Relaxed structures from a DFT study of the aqueous cleavage of the Si-Si bond of SiH2(OH)-SiH2SiH3 (a cluster model of silicon) by F⁻; 3 further explicit waters

They can include metastable forms and fragments. Learned potentials proposed many of the starting structures.

The reactants' complex (1 F, 14 H, 4 O and 3 Si atoms, charge -1, singlet), relaxed in B3LYP-D4 in a continuum of water:
22
pbc="F F F"
O 1.706 0.908 -0.411
Si 2.077 0.155 1.013
Si 0.275 -1.095 1.868
Si -1.736 0.115 1.816
F 0.471 -0.355 -2.172
O -0.279 2.918 -0.581
O 0.627 -2.944 -1.905
O -1.619 1.176 -2.362
H 1.23 0.373 -1.139
H 2.428 1.227 1.981
H 3.27 -0.726 0.859
H 0.093 -2.362 1.105
H 0.583 -1.467 3.279
H -2.21 0.278 0.418
H -1.548 1.462 2.414
H -2.795 -0.592 2.586
H 0.475 2.311 -0.426
H -0.843 2.404 -1.201
H 0.555 -1.955 -1.994
H 0.422 -3.12 -0.975
H -0.852 0.539 -2.31
H -2.331 0.748 -1.863

The products' complex (1 F, 14 H, 4 O and 3 Si atoms, charge -1, singlet), relaxed in B3LYP-D4 in a continuum of water:
22
pbc="F F F"
O 1.021 -1.06 0.646
Si 2.208 -0.134 1.129
Si -0.788 1.494 -1.436
Si -0.401 2.74 0.513
F 3.653 -0.931 1.087
O -1.993 -2.799 -0.689
O -1.401 -1.283 1.614
O 0.61 -2.278 -1.634
H -1.377 2.387 -2.471
H 2.106 0.3 2.549
H 2.466 1.05 0.263
H 0.47 0.923 -1.978
H -1.747 0.392 -1.173
H -1.642 3.465 0.896
H -0.005 1.872 1.65
H 0.675 3.742 0.286
H -1.122 -2.665 -1.125
H -1.904 -2.279 0.141
H 0.822 -1.771 -0.787
H -1.814 -0.408 1.572
H 0.62 -1.611 -2.336
H -0.458 -1.144 1.285

An intermediate (1 F, 14 H, 4 O and 3 Si atoms, charge -1, singlet), relaxed in B3LYP-D4 in a continuum of water:
22
pbc="F F F"
O -0.127 -1.002 1.046
Si -0.765 -1.581 -0.583
Si -2.516 0.004 -0.607
Si -1.853 1.85 -1.899
F -1.291 -2.109 -2.216
O 3.616 0.507 1.036
O 1.034 1.409 1.056
O 2.368 -1.987 1.645
H -0.754 -1.101 1.778
H -1.006 -2.961 -0.067
H 0.564 -1.223 -1.151
H -3.777 -0.51 -1.22
H -2.88 0.527 0.744
H -1.552 1.431 -3.296
H -0.61 2.458 -1.345
H -2.878 2.93 -1.966
H 2.715 0.922 1.028
H 4.07 0.909 1.792
H 0.553 0.533 1.047
H 0.739 1.868 0.255
H 2.906 -1.188 1.465
H 1.444 -1.685 1.458

An intermediate (1 F, 14 H, 4 O and 3 Si atoms, charge -1, singlet), relaxed in B3LYP-D4 in a continuum of water:
22
pbc="F F F"
O 0.213 -1.449 1.167
Si 0.214 -0.654 2.585
Si 1.337 2.309 -0.423
Si -1.002 2.122 -0.122
F 0.995 -1.56 3.696
O 0.09 -1.559 -2.696
O 1.933 -0.963 -0.71
O -1.807 -1.8 -0.702
H 0.936 -1.279 0.469
H -1.168 -0.542 3.08
H 0.96 0.616 2.53
H 1.272 3.405 -1.485
H 1.585 3.225 0.773
H -1.84 3.357 0.055
H -1.36 1.288 1.072
H -1.662 1.406 -1.264
H 0.197 -2.419 -3.13
H -0.651 -1.685 -2.052
H 1.923 0.037 -0.685
H 1.371 -1.19 -1.491
H -2.359 -1.003 -0.71
H -1.179 -1.663 0.044

A reactant or product on its own (8 H, 1 O and 3 Si atoms, singlet), relaxed in B3LYP-D4 in a continuum of water:
12
pbc="F F F"
O -0.859 -1.556 -1.752
Si -1.273 -1.316 -0.153
Si 0.473 -0.283 1.036
Si 1.061 1.743 0.005
H -0.569 -0.792 -2.273
H -1.575 -2.674 0.361
H -2.504 -0.485 -0.049
H 0.031 -0.023 2.435
H 1.66 -1.181 1.081
H -0.101 2.67 0.006
H 1.463 1.496 -1.406
H 2.194 2.401 0.709
